Relaxed structures from a DFT study of a regular O atom near the interface of amorphous HfO2 on amorphous InGa3Zn2O8

They can include metastable forms and reference structures, such as a clean host or a free molecule. Learned potentials proposed many of the starting structures, and made any amorphous part.

A reaction's end (Ga30HHf40In10O160Zn20, charge +1), relaxed in r2SCAN:
261
Lattice="11 0 0 0 11 0 0 0 25.96" pbc="T T T"
O 6.273 8.346 0.007
Ga 0.861 4.806 0.232
O 0.697 1.347 0.382
Ga 1.778 9.355 0.523
O 4.196 10.974 0.647
O 4.508 5.73 0.731
O 0.49 8.057 0.841
O 3.412 8.45 0.877
Zn 4.755 1.861 1.004
O 10.271 5.785 0.968
In 9.748 2.415 1.117
O 7.703 9.932 1.301
Zn 7.291 0.828 1.703
O 1.83 5.499 1.689
O 7.175 5.839 1.709
Zn 7.066 7.948 1.797
In 9.784 9.772 1.84
O 1.035 10.36 1.922
Ga 1.42 1.287 2.147
O 6.224 2.595 2.127
Zn 5.715 4.55 2.1
Ga 4.471 9.761 2.081
O 3.167 2.023 2.203
Ga 0.506 6.764 2.289
O 9.022 7.751 2.333
O 0.591 3.035 2.381
O 9.344 0.827 2.463
In 3.463 6.755 2.462
O 8.879 3.696 2.557
Ga 8.882 5.581 2.551
Zn 2.65 3.831 2.727
O 5.212 8.072 2.841
O 5.761 0.037 2.954
O 1.711 7.849 3.156
O 4.249 4.901 3.381
O 3.335 10.156 3.478
Zn 7.541 2.833 3.637
O 10.583 5.786 3.57
Zn 4.057 0.99 3.727
Ga 1.495 9.655 3.728
Ga 0.177 4.064 3.901
O 10.305 9.621 3.978
O 1.169 0.749 4.056
O 8.163 6.035 4.292
In 10.082 0.786 4.504
In 9.05 7.933 4.496
Ga 6.737 10.644 4.451
O 1.909 4.279 4.569
Ga 5.432 7.876 4.705
O 7.091 8.877 4.659
O 8.011 0.977 4.912
O 3.471 6.904 4.869
O 10.246 2.957 5.033
O 6.578 3.553 5.088
Ga 3.48 5.057 5.174
O 3.671 1.968 5.272
Ga 7.198 5.177 5.556
O 1.617 9.328 5.588
O 5.887 6.435 5.714
O 5.865 0.243 5.956
In 1.893 1.234 6.023
Ga 2.756 8.034 6.119
Zn 5.052 2.889 6.184
O 4.572 8.698 6.329
O 10.812 0.327 6.538
O 9.733 7.901 6.453
Zn 0.013 9.316 6.683
Ga 7.459 1.107 6.757
Ga 10.438 3.398 6.806
O 4.082 4.53 6.844
Ga 4.738 10.385 7.103
O 1.047 2.646 7.32
O 10.53 5.149 7.285
O 7.931 5.187 7.271
O 3.031 0.02 7.395
Zn 5.654 7.239 7.409
O 6.317 2.319 7.569
O 9.086 2.31 7.566
Ga 9.114 6.614 7.617
O 2.028 7.447 7.699
O 8.325 10.755 7.767
Ga 9.942 0.625 8.211
O 7.404 7.651 8.225
Zn 0.921 5.897 8.265
O 5.788 10.411 8.593
In 7.692 3.605 8.68
O 0.383 9.857 8.651
Ga 4.213 4.675 8.778
Ga 7.447 9.428 8.843
O 4.546 6.665 8.879
Ga 2.198 10.355 8.907
Zn 1.769 2.673 9.023
O 3.772 2.875 9.136
Zn 5.482 1.521 9.168
O 10.202 6.918 9.198
Ga 2.851 7.406 9.433
O 6.014 4.633 9.584
O 2.365 5.483 9.579
O 3.469 9.19 9.561
O 1.958 0.793 9.983
O 9.928 1.029 10.046
Ga 10.715 8.718 10.005
O 7.182 2.055 10.091
O 8.943 9.356 10.119
In 6.34 6.656 10.171
O 8.867 4.173 10.445
O 6.429 8.849 10.477
O 1.339 7.875 10.579
Ga 9.561 5.886 10.667
Ga 4.865 9.891 10.675
O 4.849 0.711 10.772
O 1.145 3.166 10.768
Ga 8.318 0.934 11.004
Zn 0.507 0.485 11.17
In 3.343 2.031 11.184
O 8.159 6.879 11.182
Ga 1.856 4.849 11.389
Zn 7.239 3.481 11.563
O 3.548 4.065 11.661
O 10.99 5.352 11.668
Ga 7.956 8.819 11.68
O 0.087 9.643 11.84
O 5.109 6.71 11.858
In 10.296 3.146 12.006
O 7.703 10.695 12.213
O 4.505 9.38 12.388
O 8.382 2.107 12.498
Ga 4.754 5.088 12.499
Ga 1.15 8.091 12.475
O 2.111 6.374 12.788
O 2.882 1.014 12.939
O 0.042 1.323 12.876
O 6.21 4.095 12.982
Zn 5.698 8.08 13.189
O 1.308 3.779 13.35
O 10.596 7.462 13.385
O 7.597 8.273 13.378
Zn 10.36 10.418 13.46
Zn 3.475 10.267 13.631
O 9.707 4.231 13.764
Hf 0.244 5.569 13.832
O 2.123 8.663 14.047
Hf 7.442 0.832 14.076
Hf 1.653 2.025 14.107
O 4.269 5.281 14.331
Zn 8.942 7.53 14.526
O 5.772 2.026 14.723
Hf 3.182 6.968 14.681
O 8.905 10.681 14.749
Hf 5.636 4.009 15.045
O 4.927 7.976 14.97
O 0.448 10.681 15.069
O 8.546 2.156 15.319
O 1.651 5.731 15.32
O 6.125 10.629 15.276
O 3.151 2.57 15.501
O 3.263 10.664 15.515
O 7.242 5.076 15.558
O 10.047 5.99 15.576
Hf 9.056 4.151 15.725
O 0.584 2.041 15.837
Hf 9.972 0.837 16.108
Hf 4.641 0.989 16.126
Hf 1.581 9.466 16.146
O 7.962 7.904 16.16
Hf 6.181 8.88 16.415
O 2.716 7.696 16.592
O 10.992 8.123 16.718
O 5.394 3.948 17.044
O 10.945 4.094 16.959
Hf 0.652 6.205 17.021
Hf 1.879 2.992 17.174
O 5.469 7.217 17.549
O 10.102 10.399 17.543
O 5.991 1.22 17.635
O 8.417 4.288 17.664
Hf 6.818 5.653 17.781
Hf 9.144 8.501 17.754
O 3.514 1.849 17.896
O 9.545 1.837 17.893
O 7.494 9.699 17.928
O 4.942 9.756 17.905
O 2.176 10.107 17.898
O 2.168 4.861 17.976
Hf 3.685 8.13 18.418
O 1.08 1.839 18.668
O 8.217 6.852 18.678
Hf 5.307 2.847 18.804
Hf 10.025 3.672 18.807
O 10.728 5.793 18.835
O 1.658 7.574 18.995
Hf 6.428 10.935 19.228
Hf 10.078 0.443 19.284
Hf 2.688 0.485 19.329
O 6.03 4.809 19.396
O 10.115 8.435 19.574
O 3.838 6.491 19.668
O 6.947 2.121 19.822
Hf 1.815 5.703 19.866
O 4.653 0.929 20.01
O 3.281 9.437 20.114
O 0.728 3.997 20.247
O 8.831 4.518 20.2
O 0.779 10.776 20.185
O 8.377 10.822 20.165
O 4.181 3.417 20.418
Hf 9.46 6.476 20.41
O 9.867 2.134 20.488
Hf 0.945 8.772 20.541
O 6.157 9.711 20.933
Hf 4.758 5.298 21.139
O 2.375 1.562 21.197
O 0.406 6.762 21.249
Hf 7.715 3.204 21.312
O 8.076 7.645 21.338
Hf 0.642 2.456 21.401
O 2.667 5.543 21.706
Hf 8.109 9.59 21.818
Hf 4.381 9.011 21.86
Hf 4.26 1.98 21.975
O 6.655 4.84 21.955
O 5.305 7.138 22.014
O 10.3 9.43 21.977
O 2.283 8.384 22.152
O 9.138 5.615 22.432
O 6.277 2.105 22.515
O 4.263 10.934 22.524
O 4.255 3.924 22.895
Hf 7.233 6.615 22.926
O 8.791 2.695 23
Hf 1.634 6.686 23.049
O 0.52 3.48 23.103
H 10.134 1.402 23.243
O 0.056 1.028 23.282
O 7.18 8.655 23.49
O 8.668 10.702 23.507
Hf 10.678 10.007 23.819
Hf 9.647 4.373 23.896
O 3.114 1.655 23.992
O 0.322 8.097 23.98
O 4.237 8.896 24.018
Hf 7.088 2.161 24.431
O 3.107 6.314 24.381
O 0.316 5.727 24.535
O 5.788 5.925 24.46
Hf 3.913 10.826 24.544
O 6.04 0.265 24.713
Hf 1.3 2.216 24.685
O 8.493 6.495 24.7
Hf 4.161 4.461 24.77
O 1.786 10.266 24.864
O 7.98 3.917 25.017
Hf 7.476 9.903 25.141
O 5.393 2.951 25.4
Hf 10.182 7.272 25.427
Hf 4.615 7.423 25.359
O 10.659 3.463 25.531
O 2.336 3.799 25.49
O 9.578 9.323 25.484
Zn 7.184 5.465 25.817
O 8.224 1.261 25.884

A reaction's end (Ga30HHf40In10O160Zn20, charge +1), relaxed in r2SCAN:
261
Lattice="11 0 0 0 11 0 0 0 25.96" pbc="T T T"
O 6.265 8.416 -0.001
Ga 0.848 4.823 0.185
O 0.655 1.325 0.395
Ga 1.8 9.354 0.563
O 4.504 5.736 0.731
O 4.282 10.985 0.667
O 10.272 5.812 0.925
O 0.475 8.088 0.856
O 3.433 8.454 0.914
Zn 4.788 1.875 1.013
In 9.765 2.429 1.11
O 7.717 9.961 1.293
Zn 7.308 0.844 1.712
O 1.826 5.508 1.658
O 7.178 5.845 1.684
Zn 7.077 7.967 1.769
In 9.802 9.787 1.821
O 1.062 10.368 1.953
O 6.245 2.608 2.136
Zn 5.726 4.562 2.092
Ga 4.502 9.766 2.101
Ga 1.423 1.286 2.151
O 3.172 2.025 2.191
Ga 0.513 6.768 2.268
O 9.01 7.761 2.33
O 0.599 3.034 2.379
O 9.35 0.843 2.468
Ga 8.884 5.606 2.531
In 3.468 6.755 2.474
O 8.903 3.719 2.55
Zn 2.635 3.84 2.701
O 5.232 8.067 2.853
O 5.779 0.047 2.971
O 1.718 7.846 3.154
O 4.248 4.893 3.373
O 10.584 5.796 3.547
O 3.355 10.156 3.495
Zn 7.572 2.849 3.635
Zn 4.065 1 3.723
Ga 1.512 9.65 3.741
Ga 0.163 4.069 3.886
O 10.31 9.623 3.974
O 1.177 0.753 4.074
O 8.165 6.039 4.284
In 10.088 0.78 4.506
In 9.056 7.939 4.49
Ga 6.749 10.64 4.461
O 1.898 4.282 4.556
Ga 5.448 7.871 4.713
O 7.1 8.876 4.687
O 8.02 0.97 4.926
O 3.473 6.89 4.876
O 10.238 2.962 5.027
O 6.6 3.548 5.092
Ga 3.472 5.04 5.17
O 3.677 1.982 5.266
Ga 7.209 5.178 5.551
O 1.617 9.306 5.599
O 5.89 6.425 5.721
O 5.858 0.24 5.957
In 1.905 1.24 6.024
Ga 2.759 8.013 6.131
Zn 5.063 2.894 6.175
O 4.575 8.681 6.341
O 9.729 7.896 6.456
O 10.814 0.319 6.554
Zn 0.012 9.309 6.691
Ga 7.444 1.102 6.757
Ga 10.441 3.399 6.798
O 4.077 4.521 6.849
Ga 4.741 10.372 7.103
O 1.055 2.655 7.307
O 10.528 5.146 7.293
O 7.929 5.187 7.275
O 3.033 0.008 7.393
Zn 5.654 7.22 7.42
O 6.308 2.316 7.571
O 9.084 2.314 7.56
Ga 9.111 6.613 7.622
O 2.037 7.424 7.716
O 8.308 10.749 7.768
Ga 9.915 0.631 8.197
O 7.397 7.642 8.242
Zn 0.928 5.873 8.274
O 5.779 10.409 8.602
In 7.687 3.6 8.669
O 0.392 9.816 8.665
Ga 4.21 4.657 8.786
O 4.546 6.644 8.893
Ga 7.434 9.421 8.852
Ga 2.2 10.328 8.897
Zn 1.778 2.654 9.011
Zn 5.463 1.506 9.174
O 3.776 2.858 9.156
O 10.195 6.904 9.211
Ga 2.848 7.382 9.457
O 6.016 4.614 9.61
O 2.368 5.457 9.6
O 3.461 9.169 9.582
O 1.957 0.772 9.967
O 9.896 1.01 10.03
Ga 10.712 8.686 10.013
O 7.168 2.048 10.077
O 8.933 9.336 10.13
In 6.322 6.641 10.197
O 8.86 4.166 10.445
O 6.401 8.833 10.491
O 1.333 7.829 10.61
O 1.125 3.142 10.743
Ga 9.553 5.88 10.681
Ga 4.84 9.878 10.71
O 4.846 0.699 10.797
Ga 8.291 0.93 11.004
Zn 0.48 0.449 11.11
In 3.317 1.994 11.207
O 8.147 6.865 11.202
Ga 1.839 4.795 11.401
Zn 7.186 3.479 11.528
O 3.537 4.027 11.7
O 10.982 5.335 11.684
Ga 7.933 8.811 11.682
O 5.072 6.691 11.878
O 0.087 9.602 11.851
In 10.249 3.155 11.981
O 7.66 10.685 12.199
O 4.462 9.364 12.421
O 8.314 2.105 12.497
Ga 4.716 5.076 12.544
Ga 1.13 8.041 12.505
O 10.953 1.309 12.775
O 2.108 6.339 12.847
O 2.816 0.942 12.935
O 6.233 4.138 12.984
Zn 5.662 8.064 13.201
O 1.275 3.717 13.312
O 10.576 7.394 13.422
O 7.562 8.269 13.382
Zn 10.378 10.435 13.431
Zn 3.404 10.214 13.679
O 9.687 4.208 13.785
Hf 0.263 5.503 13.865
Hf 7.387 0.814 14.054
Hf 1.527 1.917 14.077
O 2.056 8.623 14.111
O 4.307 5.258 14.402
Zn 8.909 7.465 14.481
O 5.682 2.028 14.705
Hf 3.163 6.943 14.742
O 8.927 10.696 14.681
Hf 5.754 4.025 15.036
O 4.919 7.956 15.005
O 0.613 10.903 14.967
O 8.413 2.147 15.321
O 6.119 10.616 15.272
O 1.68 5.629 15.376
O 2.966 2.381 15.53
O 7.351 5.066 15.597
O 10.109 5.892 15.636
O 3.286 10.543 15.591
O 0.301 2.302 15.693
Hf 9.137 4.074 15.771
Hf 9.936 0.884 16.031
Hf 4.592 0.964 16.113
O 7.953 7.862 16.129
Hf 1.466 9.496 16.199
Hf 6.178 8.87 16.415
O 2.676 7.677 16.629
O 0.001 8.017 16.685
O 5.434 3.994 17.049
O 10.939 4.066 17.148
Hf 0.691 6.144 17.075
Hf 1.799 2.933 17.16
O 10.392 10.312 17.233
O 5.96 1.22 17.6
O 5.509 7.181 17.576
O 8.427 4.21 17.723
Hf 9.168 8.437 17.68
Hf 6.855 5.617 17.802
O 9.487 1.646 17.897
O 3.502 1.892 17.928
O 5.004 9.703 17.936
O 7.631 9.758 17.875
O 2.177 4.77 18.03
O 2.179 10.025 17.954
Hf 3.688 8.073 18.43
O 1.016 1.602 18.488
O 8.32 6.851 18.697
Hf 5.307 2.842 18.788
Hf 9.972 3.496 18.856
O 10.739 5.791 18.936
O 1.659 7.498 19.04
Hf 10.299 0.098 19.092
Hf 6.496 10.975 19.208
Hf 2.772 0.453 19.333
O 10.224 8.904 19.41
O 6.17 4.758 19.455
O 3.817 6.404 19.65
O 6.968 2.116 19.787
Hf 1.724 5.575 19.904
O 4.701 0.911 19.979
O 3.317 9.401 20.112
O 8.461 10.916 20.17
O 0.651 3.788 20.258
O 8.898 4.412 20.32
O 0.913 10.822 20.311
O 9.885 1.853 20.446
O 4.311 3.434 20.48
Hf 9.446 6.36 20.495
H 9.078 1.259 20.614
Hf 1.031 8.771 20.556
O 6.215 9.763 20.896
O 2.448 1.664 21.083
Hf 4.676 5.36 21.204
Hf 7.442 3.358 21.304
O 0.351 6.814 21.265
O 8.136 7.678 21.317
Hf 0.624 2.178 21.514
O 2.595 5.542 21.729
Hf 8.166 9.63 21.794
Hf 4.434 9.076 21.871
O 6.568 4.981 22.024
O 5.288 7.209 21.999
O 10.329 9.437 21.952
Hf 4.226 2.032 22.058
O 2.326 8.403 22.161
O 6.216 2.154 22.532
O 9.093 5.688 22.52
O 4.264 10.982 22.535
O 8.679 2.79 22.831
O 4.212 3.992 22.935
Hf 7.221 6.731 22.978
O 0.52 3.406 23.077
Hf 1.631 6.746 23.094
O 0.474 0.898 23.22
O 7.133 8.768 23.423
O 8.713 10.742 23.479
Hf 9.704 4.27 23.791
Hf 10.708 10.12 23.765
O 3.191 1.706 24.031
O 0.372 8.179 24.001
O 4.276 8.923 24.018
Hf 7.107 2.209 24.428
O 3.097 6.355 24.403
O 0.28 5.751 24.478
O 5.79 5.983 24.472
Hf 3.942 10.847 24.578
O 6.093 0.316 24.705
Hf 1.294 2.146 24.679
Hf 4.143 4.487 24.83
O 8.398 6.772 24.763
O 8.049 3.972 24.97
O 1.917 10.295 24.956
Hf 7.516 9.945 25.132
O 5.439 3.006 25.415
Hf 10.186 7.33 25.398
Hf 4.623 7.462 25.377
O 10.673 3.455 25.492
O 2.322 3.81 25.473
O 9.623 9.417 25.496
Zn 7.241 5.505 25.783
O 8.236 1.316 25.879

A reaction's end (Ga30HHf40In10O160Zn20, charge +1), relaxed in HSE06:
261
Lattice="11 0 0 0 11 0 0 0 25.96" pbc="T T T"
O 6.262 8.418 -0.001
Ga 0.844 4.833 0.167
O 0.657 1.335 0.403
Ga 1.793 9.357 0.571
O 4.496 5.75 0.724
O 4.291 10.989 0.666
O 10.271 5.825 0.914
O 0.468 8.094 0.855
O 3.43 8.463 0.909
Zn 4.779 1.883 1.021
In 9.771 2.434 1.118
O 7.73 9.964 1.276
O 1.819 5.509 1.642
Zn 7.313 0.844 1.697
O 7.181 5.843 1.686
Zn 7.074 7.968 1.768
In 9.791 9.79 1.831
O 1.046 10.369 1.959
O 6.241 2.611 2.14
Zn 5.722 4.57 2.099
Ga 4.497 9.772 2.1
Ga 1.414 1.284 2.16
O 3.159 2.025 2.197
Ga 0.511 6.765 2.257
O 9.002 7.767 2.344
O 0.593 3.023 2.393
O 9.351 0.848 2.472
O 8.906 3.726 2.548
Ga 8.883 5.613 2.54
In 3.461 6.76 2.458
Zn 2.618 3.845 2.697
O 5.215 8.072 2.853
O 5.777 0.044 2.969
O 1.723 7.843 3.133
O 4.228 4.911 3.362
O 10.588 5.788 3.529
O 3.342 10.163 3.481
Zn 7.57 2.858 3.632
Zn 4.049 1.001 3.725
Ga 1.51 9.645 3.735
Ga 0.155 4.066 3.887
O 10.287 9.628 3.971
O 1.167 0.747 4.087
O 8.182 6.044 4.297
In 10.083 0.776 4.508
In 9.036 7.953 4.495
Ga 6.742 10.644 4.458
O 1.891 4.288 4.552
Ga 5.434 7.873 4.71
O 7.084 8.88 4.673
O 8.018 0.961 4.933
O 3.47 6.897 4.878
O 10.245 2.957 5.033
O 6.597 3.569 5.084
Ga 3.456 5.054 5.16
O 3.674 1.964 5.285
Ga 7.211 5.191 5.557
O 1.599 9.284 5.584
O 5.895 6.438 5.717
O 5.853 0.237 5.953
In 1.897 1.244 6.027
Ga 2.756 8.018 6.128
Zn 5.062 2.907 6.169
O 4.566 8.688 6.332
O 9.716 7.898 6.452
O 10.796 0.317 6.56
Zn 0.007 9.311 6.697
Ga 7.426 1.096 6.754
Ga 10.441 3.401 6.801
O 4.069 4.531 6.835
Ga 4.732 10.375 7.097
O 1.042 2.636 7.316
O 10.532 5.145 7.29
O 7.936 5.188 7.276
Zn 5.651 7.229 7.417
O 3.018 10.994 7.382
O 6.312 2.319 7.568
O 9.079 2.333 7.568
Ga 9.113 6.613 7.62
O 2.045 7.423 7.712
O 8.292 10.762 7.772
Ga 9.89 0.655 8.185
O 7.392 7.648 8.236
Zn 0.923 5.891 8.271
O 5.774 10.407 8.587
In 7.679 3.607 8.674
O 0.41 9.798 8.669
Ga 4.212 4.668 8.772
Ga 7.428 9.42 8.844
O 4.541 6.653 8.894
Ga 2.201 10.333 8.9
Zn 1.787 2.655 9.014
Zn 5.469 1.516 9.178
O 3.776 2.876 9.162
O 10.187 6.897 9.212
Ga 2.844 7.386 9.451
O 6.014 4.638 9.575
O 2.368 5.461 9.595
O 3.451 9.173 9.593
O 1.96 0.777 9.969
O 9.883 0.996 10.018
Ga 10.714 8.683 10.01
O 7.162 2.069 10.09
O 8.933 9.326 10.119
In 6.313 6.645 10.197
O 8.859 4.166 10.453
O 6.397 8.837 10.48
O 1.33 7.817 10.609
O 1.109 3.152 10.741
Ga 9.547 5.876 10.683
Ga 4.836 9.878 10.71
O 4.83 0.696 10.781
Ga 8.291 0.95 11.003
Zn 0.467 0.447 11.094
In 3.321 1.994 11.206
O 8.138 6.866 11.18
Ga 1.834 4.799 11.385
Zn 7.223 3.493 11.559
O 3.52 4.018 11.71
O 10.978 5.338 11.689
Ga 7.928 8.822 11.66
O 0.089 9.594 11.841
O 5.087 6.669 11.883
In 10.272 3.159 12.004
O 7.66 10.701 12.188
O 4.474 9.364 12.418
O 8.344 2.107 12.5
Ga 4.705 5.062 12.548
Ga 1.128 8.03 12.5
O 10.981 1.309 12.772
O 2.105 6.332 12.846
O 2.839 0.956 12.937
O 6.21 4.115 12.995
Zn 5.669 8.06 13.195
O 1.265 3.709 13.326
O 10.584 7.391 13.426
O 7.569 8.278 13.354
Zn 10.405 10.442 13.428
Zn 3.404 10.212 13.67
O 9.689 4.213 13.788
Hf 0.271 5.502 13.866
Hf 7.401 0.807 14.059
Hf 1.546 1.912 14.084
O 2.063 8.617 14.099
O 4.302 5.256 14.402
Zn 8.909 7.49 14.465
O 5.702 2.022 14.726
Hf 3.167 6.946 14.74
O 8.942 10.701 14.673
Hf 5.737 4.017 15.048
O 4.93 7.944 15.001
O 0.619 10.887 14.973
O 8.441 2.141 15.32
O 6.13 10.612 15.276
O 1.683 5.646 15.376
O 2.989 2.383 15.535
O 7.337 5.052 15.605
O 10.116 5.881 15.637
O 3.288 10.545 15.587
O 0.345 2.27 15.713
Hf 9.127 4.08 15.768
Hf 9.951 0.878 16.032
Hf 4.603 0.95 16.119
O 7.969 7.878 16.122
Hf 1.482 9.484 16.203
Hf 6.181 8.859 16.421
O 2.695 7.689 16.624
O 0.011 8.008 16.699
O 5.437 3.99 17.065
O 10.938 4.051 17.137
Hf 0.68 6.123 17.072
Hf 1.81 2.919 17.165
O 10.372 10.303 17.235
O 5.962 1.209 17.61
O 5.524 7.172 17.582
O 8.435 4.209 17.721
Hf 9.172 8.434 17.682
Hf 6.855 5.596 17.816
O 9.507 1.643 17.898
O 3.507 1.881 17.929
O 5 9.69 17.929
O 7.619 9.736 17.885
O 2.164 4.764 18.025
O 2.174 10.021 17.959
Hf 3.693 8.06 18.434
O 1.029 1.592 18.499
O 8.33 6.841 18.696
Hf 5.309 2.824 18.799
Hf 9.982 3.493 18.856
O 10.745 5.772 18.942
O 1.669 7.487 19.044
Hf 10.309 0.096 19.092
Hf 6.499 10.963 19.212
Hf 2.773 0.446 19.337
O 10.234 8.908 19.408
O 6.187 4.728 19.468
O 3.818 6.38 19.646
O 6.965 2.1 19.8
Hf 1.725 5.568 19.903
O 4.7 0.905 19.977
O 3.327 9.39 20.11
O 8.467 10.908 20.166
O 0.654 3.775 20.26
O 8.902 4.398 20.32
O 0.921 10.815 20.314
O 9.896 1.841 20.444
O 4.322 3.428 20.491
Hf 9.446 6.347 20.497
H 9.088 1.263 20.612
Hf 1.031 8.765 20.551
O 6.222 9.762 20.9
O 2.453 1.659 21.086
Hf 4.667 5.356 21.215
Hf 7.426 3.366 21.3
O 0.354 6.81 21.26
O 8.145 7.673 21.319
Hf 0.629 2.167 21.516
O 2.591 5.543 21.728
Hf 8.174 9.624 21.788
Hf 4.439 9.079 21.873
O 6.559 4.989 22.027
O 5.283 7.211 21.993
O 10.335 9.433 21.952
Hf 4.226 2.029 22.065
O 2.327 8.402 22.153
O 6.211 2.17 22.541
O 9.086 5.681 22.514
O 4.269 10.983 22.542
O 8.665 2.796 22.828
O 4.203 3.992 22.936
Hf 7.217 6.733 22.972
O 0.511 3.393 23.079
Hf 1.632 6.752 23.089
O 0.476 0.896 23.228
O 7.129 8.77 23.411
O 8.72 10.725 23.477
Hf 9.701 4.264 23.785
Hf 10.712 10.116 23.762
O 3.186 1.702 24.035
O 0.381 8.182 24.003
O 4.275 8.928 24.016
Hf 7.099 2.224 24.435
O 3.097 6.361 24.401
O 0.276 5.754 24.467
O 5.785 5.993 24.473
Hf 3.943 10.849 24.582
O 6.107 0.321 24.711
Hf 1.291 2.151 24.685
Hf 4.139 4.499 24.826
O 8.399 6.789 24.751
O 8.045 3.987 24.956
O 1.926 10.299 24.971
Hf 7.519 9.935 25.119
O 5.429 3.018 25.419
Hf 10.188 7.335 25.392
Hf 4.62 7.469 25.374
O 10.671 3.46 25.496
O 2.318 3.817 25.463
O 9.626 9.415 25.49
Zn 7.252 5.524 25.778
O 8.241 1.355 25.887
